Relaxed structures from a DFT study of B on C's site next to interstitial C in SiC (P63mc)

They can include metastable forms and reference structures, such as a clean host or a free molecule. Learned potentials proposed many of the starting structures, and made any amorphous part.

A periodic cell (BC80Si80, charge -1), relaxed in HSE06:
161
Lattice="-6.1455 10.6444 0 7.6819 -2.6611 -10.0561 -12.2911 -5.3222 0" pbc="T T T"
Si -1.538 -2.65 -10.051
Si 1.535 -2.664 -10.055
Si -6.14 -0.011 -10.052
Si -3.078 -0.002 -10.05
Si -0.001 0.002 -10.054
Si -0.028 -5.288 -10.004
Si -7.733 2.666 -10.001
Si -1.48 2.667 -10
Si -3.04 5.358 -10.007
C -6.144 -5.32 -8.179
C -3.064 -5.316 -8.188
C -7.687 -2.659 -8.183
C -4.601 -2.654 -8.185
C -1.533 -2.653 -8.163
C 1.536 -2.654 -8.166
C 4.606 -2.666 -8.183
C -9.222 -0.005 -8.171
C -6.148 -0.002 -8.172
C -3.068 0.003 -8.168
C 0.004 0.001 -8.165
C 3.065 0.005 -8.187
C -10.759 2.649 -8.184
C -4.61 2.665 -8.243
C 1.541 2.658 -8.167
C 0 5.321 -8.169
C -7.704 2.653 -8.134
C -1.513 2.653 -8.131
C -6.148 5.346 -8.134
C -3.07 5.342 -8.138
Si -4.59 -6.22 -7.58
Si -6.142 -3.528 -7.57
Si 4.592 -0.896 -7.578
Si -6.125 1.789 -7.57
Si -3.096 1.793 -7.57
Si -4.612 4.413 -7.566
Si -3.071 -3.545 -7.548
Si 0.002 -3.536 -7.522
Si -7.68 -0.883 -7.546
Si -4.608 -0.878 -7.549
Si -1.538 -0.879 -7.537
Si 1.538 -0.884 -7.538
Si -9.225 1.765 -7.53
Si 0.009 1.769 -7.522
Si 3.077 1.773 -7.545
Si -7.684 4.438 -7.533
Si -1.536 4.435 -7.533
Si 1.536 4.432 -7.541
Si -3.079 7.102 -7.529
Si -0.004 7.097 -7.544
C -7.715 -6.233 -5.711
C -9.213 -3.549 -5.653
C -6.142 -3.518 -5.693
C -3.073 -3.545 -5.655
C -7.681 -0.885 -5.659
C -4.607 -0.877 -5.659
C -6.148 1.776 -5.66
C -3.076 1.782 -5.663
C -10.721 4.412 -5.713
C -4.616 4.43 -5.66
C -10.755 -0.891 -5.648
C -1.535 -0.882 -5.646
C 1.542 -0.882 -5.642
C -12.294 1.771 -5.649
C -9.222 1.763 -5.65
C 0.008 1.771 -5.636
C -7.69 4.442 -5.64
C -1.536 4.436 -5.644
C -6.145 7.107 -5.635
C -3.082 7.092 -5.646
Si -6.144 -5.333 -5.218
Si -9.202 -5.32 -5.026
Si -10.748 -2.664 -5.021
Si -7.68 -2.656 -5.037
Si -1.538 -2.656 -5.023
Si -4.603 -2.649 -5.038
Si -9.215 -0.004 -5.029
Si -6.146 0.006 -5.033
Si -3.072 0.014 -5.037
Si 0.004 -0.002 -5.022
Si -10.75 2.651 -5.031
Si -7.685 2.661 -5.033
Si -4.614 2.66 -5.039
Si -1.538 2.66 -5.034
Si -9.232 5.328 -5.027
Si -6.146 5.323 -5.033
Si -3.084 5.312 -5.034
Si 0 5.318 -5.023
Si -4.606 7.988 -5.018
Si -1.546 7.972 -5.03
B -12.291 4.951 -3.372
C -7.707 -2.597 -3.163
C -4.569 -2.58 -3.163
C -3.06 0.031 -3.15
C -10.695 2.564 -3.152
C -9.181 -5.318 -3.132
C -10.749 -2.669 -3.135
C -12.289 -0.019 -3.139
C -9.207 -0.01 -3.148
C -6.147 0.002 -3.143
C 0.005 -0.005 -3.14
C -13.895 2.549 -3.15
C -7.687 2.668 -3.144
C -4.62 2.652 -3.148
C -1.535 2.66 -3.147
C -9.251 5.335 -3.132
C -6.149 5.322 -3.147
C -3.098 5.28 -3.148
C -7.68 7.986 -3.137
C -4.604 7.985 -3.135
Si -10.75 -4.446 -2.508
Si -12.29 -1.785 -2.516
Si -6.143 -1.779 -2.502
Si -9.224 -1.748 -2.514
Si -3.048 -1.726 -2.518
Si -13.86 0.822 -2.512
Si -10.728 0.842 -2.51
Si -7.68 0.89 -2.515
Si -4.614 0.886 -2.519
Si -1.528 0.896 -2.516
Si -12.295 3.268 -2.514
Si -15.349 3.539 -2.495
Si -9.231 3.546 -2.499
Si -6.15 3.547 -2.519
Si -3.086 3.525 -2.519
Si -7.68 6.205 -2.509
Si -4.61 6.203 -2.515
Si -6.14 8.865 -2.511
Si -7.795 -4.26 -2.368
Si -10.63 6.395 -2.369
C -12.284 5.774 -2.183
C -10.784 -4.438 -0.621
C -12.291 -1.774 -0.627
C -6.144 -1.783 -0.605
C -9.226 -1.744 -0.623
C -13.835 0.867 -0.624
C -10.746 0.883 -0.622
C -7.68 0.89 -0.621
C -4.613 0.886 -0.626
C -1.54 0.896 -0.626
C -12.292 3.47 -0.639
C -6.146 3.55 -0.628
C -3.078 3.539 -0.628
C -15.361 3.554 -0.606
C -9.216 3.556 -0.608
C -7.646 6.208 -0.618
C -4.599 6.207 -0.626
C -9.199 8.901 -0.626
C -6.142 8.867 -0.624
C -13.985 6.29 -0.493
C -10.59 6.292 -0.492
Si -12.289 5.372 -0.3
Si -10.75 -2.656 -0.012
Si -12.285 0.002 -0.01
Si -3.07 0.011 -0.008
Si -0.014 -0.004 -0.008
Si -16.895 2.659 -0.001
Si -4.616 2.659 -0.011
Si -1.535 2.665 -0.008
Si -6.128 5.321 0
Si -3.074 5.313 -0.007
Si -7.678 7.985 -0.002

A periodic cell (BC80Si80, charge -1), relaxed in DD-r2SCAN (15.1% exact exchange):
161
Lattice="-6.1389 10.6328 0 7.6736 -2.6582 -10.0475 -12.2777 -5.3164 0" pbc="T T T"
Si -0.029 -5.282 -9.993
Si 1.532 -2.66 -10.044
Si -1.538 -2.648 -10.04
Si -9.204 -0.002 -10.046
Si -6.134 -0.01 -10.041
Si -3.076 -0.002 -10.039
Si -0.002 0.003 -10.043
Si -7.724 2.665 -9.991
Si -1.481 2.666 -9.99
Si 1.551 2.658 -10.045
Si -3.037 5.352 -9.996
C -6.139 -5.315 -8.171
C -3.062 -5.31 -8.179
C -7.679 -2.656 -8.174
C -4.597 -2.651 -8.175
C 1.533 -2.651 -8.156
C 4.6 -2.663 -8.174
C -1.532 -2.65 -8.154
C -9.212 -0.005 -8.162
C -6.141 -0.002 -8.163
C -3.066 0.003 -8.159
C 0.003 0.002 -8.156
C 3.061 0.005 -8.178
C -10.748 2.646 -8.175
C -4.606 2.663 -8.229
C 1.539 2.655 -8.158
C -0.001 5.315 -8.16
C -7.696 2.651 -8.126
C -1.512 2.651 -8.123
C -6.143 5.34 -8.125
C -3.067 5.336 -8.129
Si -4.586 -6.214 -7.571
Si -6.136 -3.525 -7.561
Si 4.586 -0.895 -7.569
Si -6.119 1.787 -7.561
Si -3.094 1.791 -7.561
Si -4.607 4.408 -7.556
Si -3.068 -3.541 -7.539
Si 0.001 -3.532 -7.513
Si -7.672 -0.883 -7.537
Si -4.604 -0.877 -7.539
Si -1.538 -0.878 -7.529
Si 1.535 -0.883 -7.529
Si -9.215 1.763 -7.522
Si 0.007 1.768 -7.514
Si 3.073 1.771 -7.536
Si -7.676 4.433 -7.524
Si -1.536 4.431 -7.524
Si 1.534 4.427 -7.532
Si -3.076 7.094 -7.52
Si -0.005 7.089 -7.535
C -7.708 -6.227 -5.705
C -6.136 -3.515 -5.685
C -7.673 -0.884 -5.652
C -4.603 -0.876 -5.651
C -6.143 1.774 -5.653
C -3.073 1.779 -5.655
C -10.709 4.407 -5.706
C -4.612 4.426 -5.652
C -9.204 -3.546 -5.646
C -3.07 -3.541 -5.647
C -10.743 -0.891 -5.641
C -1.534 -0.881 -5.639
C 1.539 -0.881 -5.635
C -12.281 1.769 -5.643
C -9.212 1.761 -5.643
C 0.007 1.769 -5.629
C -7.683 4.437 -5.633
C -1.535 4.431 -5.637
C -6.14 7.099 -5.629
C -3.08 7.084 -5.64
Si -6.138 -5.329 -5.211
Si -9.193 -5.314 -5.02
Si -10.737 -2.662 -5.015
Si -7.673 -2.653 -5.03
Si -1.537 -2.653 -5.017
Si -4.599 -2.647 -5.03
Si -9.205 -0.005 -5.022
Si -6.14 0.006 -5.027
Si -3.07 0.014 -5.03
Si 0.003 -0.002 -5.016
Si -10.738 2.647 -5.025
Si -7.677 2.658 -5.026
Si -4.61 2.657 -5.032
Si -1.538 2.656 -5.027
Si -9.223 5.322 -5.02
Si -6.14 5.317 -5.026
Si -3.081 5.306 -5.027
Si -0.001 5.312 -5.017
Si -4.602 7.979 -5.012
Si -1.546 7.962 -5.024
B -12.279 4.942 -3.371
C -7.699 -2.595 -3.157
C -4.565 -2.578 -3.157
C -9.171 -5.312 -3.127
C -10.738 -2.665 -3.131
C -12.277 -0.02 -3.135
C -9.198 -0.01 -3.144
C -6.141 0.003 -3.138
C -3.058 0.03 -3.145
C 0.004 -0.005 -3.135
C -13.88 2.546 -3.146
C -10.684 2.561 -3.148
C -4.615 2.649 -3.143
C -7.68 2.666 -3.139
C -1.535 2.657 -3.142
C -9.243 5.329 -3.127
C -6.144 5.317 -3.142
C -3.095 5.274 -3.143
C -7.672 7.978 -3.133
C -4.6 7.976 -3.13
Si -10.739 -4.441 -2.503
Si -12.277 -1.783 -2.511
Si -6.137 -1.775 -2.498
Si -9.214 -1.746 -2.51
Si -3.046 -1.725 -2.513
Si -13.846 0.822 -2.508
Si -10.717 0.841 -2.506
Si -7.673 0.89 -2.51
Si -4.609 0.886 -2.514
Si -1.528 0.895 -2.512
Si -12.282 3.265 -2.512
Si -15.333 3.535 -2.491
Si -9.222 3.542 -2.495
Si -6.144 3.543 -2.514
Si -3.083 3.522 -2.515
Si -7.673 6.199 -2.504
Si -4.606 6.196 -2.511
Si -6.134 8.856 -2.506
Si -7.784 -4.256 -2.363
Si -10.623 6.387 -2.365
C -12.272 5.766 -2.186
C -10.773 -4.433 -0.618
C -12.279 -1.772 -0.624
C -6.138 -1.78 -0.603
C -9.217 -1.742 -0.62
C -13.821 0.866 -0.621
C -10.735 0.881 -0.619
C -7.673 0.89 -0.618
C -4.609 0.885 -0.623
C -1.538 0.895 -0.624
C -15.345 3.55 -0.604
C -12.279 3.465 -0.638
C -6.141 3.546 -0.625
C -3.075 3.535 -0.625
C -9.208 3.552 -0.605
C -7.639 6.202 -0.615
C -4.595 6.201 -0.623
C -9.19 8.892 -0.623
C -6.135 8.858 -0.621
C -13.97 6.284 -0.492
C -10.579 6.286 -0.491
Si -12.277 5.367 -0.305
Si -10.74 -2.653 -0.009
Si -12.273 0.001 -0.008
Si -3.067 0.011 -0.005
Si -0.015 -0.004 -0.006
Si -4.612 2.657 -0.008
Si -1.535 2.662 -0.006
Si -3.071 5.308 -0.005
Si -7.67 7.977 0.001

A periodic cell (BC80Si80, charge -1), relaxed in r2SCAN:
161
Lattice="-6.1557 10.662 0 7.6947 -2.6655 -10.0772 -12.3115 -5.331 0" pbc="T T T"
Si -1.542 -2.655 -10.07
Si 1.536 -2.668 -10.073
Si -9.229 -0.002 -10.075
Si -6.15 -0.011 -10.071
Si -3.085 -0.002 -10.069
Si -0.002 0.002 -10.073
Si 1.555 2.665 -10.075
Si -0.029 -5.297 -10.022
Si -7.745 2.672 -10.02
Si -1.485 2.673 -10.02
Si -3.045 5.366 -10.026
C -4.619 2.67 -8.253
C -6.156 -5.329 -8.195
C -3.07 -5.325 -8.203
C -7.7 -2.664 -8.198
C -4.609 -2.659 -8.2
C -1.536 -2.657 -8.179
C 1.538 -2.658 -8.181
C 4.613 -2.67 -8.198
C -9.237 -0.005 -8.187
C -6.158 -0.002 -8.187
C -3.075 0.003 -8.183
C 0.003 0.001 -8.18
C 3.07 0.005 -8.202
C -10.777 2.654 -8.199
C -7.717 2.658 -8.15
C 1.543 2.662 -8.183
C -0.001 5.33 -8.185
C -3.076 5.35 -8.154
C -1.517 2.658 -8.148
C -6.159 5.355 -8.15
Si -4.599 -6.231 -7.593
Si -3.077 -3.55 -7.561
Si -6.153 -3.534 -7.583
Si -7.693 -0.885 -7.56
Si -4.616 -0.879 -7.562
Si -1.542 -0.88 -7.551
Si 1.539 -0.885 -7.551
Si 4.599 -0.897 -7.591
Si -6.136 1.792 -7.583
Si -3.102 1.796 -7.583
Si 3.081 1.776 -7.559
Si -4.62 4.421 -7.578
Si 1.538 4.439 -7.554
Si -0.005 7.108 -7.558
Si 0 -3.542 -7.536
Si -9.24 1.768 -7.544
Si 0.007 1.772 -7.536
Si -7.697 4.445 -7.546
Si -1.54 4.443 -7.547
Si -3.085 7.113 -7.543
C -7.729 -6.244 -5.721
C -9.229 -3.555 -5.663
C -3.079 -3.551 -5.664
C -6.153 -3.525 -5.701
C -10.773 -0.893 -5.658
C -7.694 -0.887 -5.669
C -4.616 -0.879 -5.668
C -1.539 -0.884 -5.656
C 1.543 -0.884 -5.652
C -12.315 1.774 -5.659
C -9.237 1.765 -5.66
C -6.159 1.779 -5.669
C -3.081 1.784 -5.671
C -10.739 4.419 -5.723
C -7.704 4.449 -5.65
C -4.625 4.438 -5.669
C -1.539 4.443 -5.654
C -3.088 7.103 -5.657
C 0.007 1.774 -5.646
C -6.157 7.118 -5.646
Si -6.155 -5.344 -5.223
Si -9.219 -5.329 -5.034
Si -10.766 -2.669 -5.029
Si -7.694 -2.66 -5.044
Si -4.612 -2.654 -5.045
Si -1.541 -2.661 -5.031
Si -9.23 -0.005 -5.037
Si -6.157 0.006 -5.041
Si -3.078 0.014 -5.045
Si 0.003 -0.002 -5.03
Si -10.767 2.655 -5.04
Si -7.698 2.665 -5.041
Si -4.623 2.664 -5.046
Si -1.542 2.664 -5.041
Si -9.248 5.336 -5.035
Si -6.157 5.331 -5.041
Si -3.09 5.32 -5.042
Si 0 5.326 -5.031
Si -4.614 8.001 -5.027
Si -1.55 7.984 -5.039
B -12.312 4.958 -3.379
C -7.72 -2.602 -3.166
C -4.578 -2.586 -3.166
C -9.223 -0.01 -3.153
C -3.066 0.03 -3.154
C -13.918 2.555 -3.155
C -10.714 2.569 -3.157
C -4.628 2.657 -3.152
C -1.539 2.664 -3.151
C -6.16 5.331 -3.151
C -3.103 5.289 -3.153
C -9.198 -5.327 -3.136
C -10.768 -2.673 -3.14
C -12.31 -0.019 -3.144
C -6.158 0.003 -3.147
C 0.004 -0.005 -3.145
C -7.701 2.673 -3.148
C -9.267 5.343 -3.136
C -7.693 8 -3.142
C -4.613 7.998 -3.14
Si -10.769 -4.453 -2.511
Si -12.311 -1.788 -2.519
Si -9.24 -1.751 -2.517
Si -6.154 -1.78 -2.506
Si -3.055 -1.73 -2.521
Si -13.884 0.825 -2.515
Si -10.746 0.844 -2.513
Si -7.694 0.892 -2.518
Si -4.622 0.889 -2.521
Si -1.532 0.898 -2.519
Si -12.315 3.276 -2.52
Si -15.375 3.545 -2.499
Si -3.092 3.532 -2.522
Si -9.247 3.551 -2.502
Si -6.161 3.553 -2.522
Si -7.693 6.216 -2.512
Si -4.618 6.213 -2.518
Si -6.151 8.88 -2.514
Si -7.807 -4.268 -2.372
Si -10.651 6.404 -2.373
C -12.306 5.782 -2.19
C -10.803 -4.445 -0.619
C -12.312 -1.777 -0.626
C -6.155 -1.785 -0.604
C -9.242 -1.747 -0.623
C -13.859 0.868 -0.623
C -10.764 0.884 -0.621
C -7.694 0.892 -0.62
C -4.621 0.887 -0.625
C -1.543 0.897 -0.626
C -12.313 3.475 -0.64
C -3.084 3.545 -0.627
C -15.387 3.56 -0.606
C -9.233 3.562 -0.607
C -6.157 3.555 -0.627
C -7.66 6.219 -0.617
C -4.607 6.218 -0.625
C -9.215 8.916 -0.625
C -6.152 8.882 -0.623
C -14.009 6.301 -0.494
C -10.608 6.303 -0.493
Si -12.31 5.381 -0.301
Si -10.769 -2.66 -0.009
Si -12.307 0.001 -0.007
Si -3.076 0.011 -0.005
Si -0.015 -0.004 -0.005
Si -4.625 2.664 -0.008
Si -1.539 2.669 -0.006
Si -3.08 5.322 -0.004
Si -7.691 7.999 0.001
